Relaxed structures: In0.1875Ga0.8125As/GaAs0.875P0.125 on GaAs(001)

Each layer is strained to the substrate's lattice, and an alloy is one quasirandom cell.

A superlattice of the two layers (As45Ga44In4P3), relaxed in r2SCAN:
96
Lattice="7.9917 0 0 0 7.9917 0 0 0 34.2272" pbc="T T T"
Ga 4.007 0 0.708
In 7.977 0.008 0.746
Ga 3.996 3.996 0.725
Ga -0.001 3.99 0.754
As 2.112 0.002 2.224
As 5.876 0.002 2.249
As 2.022 3.994 2.165
As 5.969 3.993 2.168
Ga 2.056 2.01 3.612
Ga 5.935 2.015 3.621
Ga 2.055 5.982 3.608
Ga 5.937 5.976 3.617
As 0.002 1.997 4.917
As 0.002 5.994 4.915
As 3.994 2.009 5.129
As 3.994 5.982 5.125
In 0.001 3.996 6.55
In 0 -0.001 6.55
Ga 3.994 3.997 6.558
Ga 3.995 7.991 6.564
As 2.089 0 8.09
As 5.902 0 8.09
As 2.103 3.996 8.069
As 5.889 3.996 8.07
Ga 2.054 2.011 9.488
Ga 5.938 2.01 9.49
Ga 2.054 5.981 9.488
Ga 5.938 5.982 9.491
As 0.001 2.082 10.817
As 0.002 5.909 10.818
As 3.994 1.993 10.984
As 3.994 5.999 10.983
Ga 0 3.996 12.328
In 0.008 0 12.354
Ga 3.99 0 12.412
Ga 3.996 3.996 12.39
As 1.984 3.996 13.787
As 6.008 3.996 13.785
As 2.076 0 13.911
As 5.918 0 13.884
Ga 5.984 2.021 15.243
Ga 5.985 5.971 15.244
Ga 2.008 2.035 15.263
Ga 2.007 5.957 15.263
As 4.006 2.033 16.68
As 7.982 2.013 16.656
As 4.006 5.959 16.682
As 7.982 5.979 16.658
Ga 3.999 0.001 18.05
Ga 7.989 0.001 18.05
Ga 4.044 3.995 18.134
Ga 7.943 3.995 18.099
As 1.997 0.002 19.463
As 5.995 0.002 19.467
As 1.989 3.994 19.479
P 6.003 3.994 19.486
Ga 5.997 5.952 20.843
Ga 1.991 1.997 20.884
Ga 6.001 2.04 20.851
Ga 1.995 5.995 20.877
As 4.003 2.004 22.272
As 7.985 2.003 22.297
As 4.003 5.988 22.269
As 7.985 5.989 22.277
Ga 4.002 0 23.678
Ga 0.001 4.007 23.709
Ga 3.996 3.996 23.689
Ga 7.986 7.98 23.698
As 2.007 4.005 25.112
As 5.985 4.005 25.11
As 2.006 7.982 25.106
As 5.986 7.982 25.104
Ga 2 2.001 26.51
Ga 5.992 1.994 26.499
Ga 2.045 5.99 26.548
Ga 5.948 5.998 26.537
As 4.003 1.995 27.911
As 7.984 2.003 27.917
P 4.004 5.995 27.908
As 7.985 5.989 27.914
Ga 4.04 4.042 29.273
Ga 7.946 3.999 29.34
Ga 3.998 7.944 29.28
Ga 7.99 7.989 29.316
As 2.024 4.005 30.67
P 5.966 4.006 30.67
As 2.006 7.982 30.713
As 5.986 7.984 30.713
Ga 2.023 2.02 32.092
Ga 5.967 2.064 32.052
Ga 5.982 5.93 32.07
Ga 2.01 5.972 32.112
As 7.981 2.098 33.445
As 4.006 2.008 33.525
As 7.981 5.896 33.471
As 4.007 5.983 33.527
